Relaxed crystal structures

Zr4BeN2 (Cmcm), relaxed in r2SCAN:
{"group": "Cmcm", "cell": {"a": 3.312, "b": 11.026, "c": 11.469}, "sites": [["Zr", "4a", 0, 0, 0], ["Zr", "4c", 0, 0.4328, 0.25], ["Zr", "8f", 0, 0.2642, 0.6102], ["Be", "4c", 0, 0.1117, 0.25], ["N", "8f", 0, 0.3666, 0.0618]]}

Ti4SiN2 (Cmcm), relaxed in r2SCANh:
{"group": "Cmcm", "cell": {"a": 3.143, "b": 10.091, "c": 10.569}, "sites": [["Ti", "4a", 0, 0, 0], ["Ti", "4c", 0, 0.418, 0.25], ["Ti", "8f", 0, 0.2632, 0.606], ["Si", "4c", 0, 0.1075, 0.25], ["N", "8f", 0, 0.3649, 0.0616]]}
